Hexagonal RbInAsH from first principles

RbInAsH was derived from RbAlPH (P63mc; itself a constructed crystal) by replacing P by As, then replacing Al by In.

The geometry is from HSE06 (VASP, 520 eV cutoff) under symmetry constraints. Single-point runs followed with RPA@r2SCAN (VASP). Values from r2SCAN (VASP) follow a separate relaxation.

Computing times, on virtual CPUs of a shared AMD EPYC server
Method | k-points | One run
HSE06 (VASP) | 3×3×1 | not given
r2SCAN (VASP) | 7×7×2 | not given
r2SCAN+D3(BJ) (GPAW) | 7×7×2 | 3.7 min on 2 CPUs
DD-r2SCANH (VASP) | 4×4×1 | not given
RPA@r2SCAN (VASP) | n/a | not given
One run is the wall time to compute the 8-atom cell from scratch, at fixed geometry with those k-points, plus any analysis of its bands, orbitals and charges, which differs between methods. One run of DD-r2SCANH (VASP) leaves out the run for its permittivity. Semilocal runs correct the energies, forces and stresses of HSE06 (VASP) for a coarse k-mesh, and a single run's time leaves them out. The RPA's time for a cell covers about twenty starts of its program, on the primitive cell and several k-meshes, which count as one run.

The RPA's numerical error is about 5 meV per atom in a crystal with a clear gap and 15 in one without, or at times three times that, so it doesn't resolve smaller differences. The HSE06 k-mesh is coarse, which can put its gap about 0.1 eV off.

data_RbInAsH
_symmetry_space_group_name_H-M 'P63mc'
_symmetry_Int_Tables_number 186
_cell_length_a 4.346
_cell_length_b 4.346
_cell_length_c 13.002
_cell_angle_alpha 90
_cell_angle_beta 90
_cell_angle_gamma 120
loop_
_atom_site_label
_atom_site_fract_x
_atom_site_fract_y
_atom_site_fract_z
H1 0 0 0.0997
In1 0 0 0.2403
As1 0.3333 0.6667 0.31
Rb1 0.3333 0.6667 0.001

At 0 K, PBEsol in the program GPAW finds no imaginary vibration at the zone centre.

Band gap (eV): HSE06 gives 1.50, r2SCAN gives 1.11
Formation energy (eV/atom): HSE06 gives −0.402, r2SCAN gives −0.461, RPA@r2SCAN gives −0.405
Volume per atom (Å³): HSE06 gives 26.58, r2SCAN gives 26.46
Bulk modulus (GPa): HSE06 gives 29, r2SCAN gives 30

In HSE06 the gap is direct; the valence edge is mainly As p and In p; the conduction edge is mainly In s and As s. All-electron LDA in the program Elk disagrees on the band gap, giving 0.51 eV. LDA in the program Quantum ESPRESSO disagrees on the band gap, giving 0.52 eV.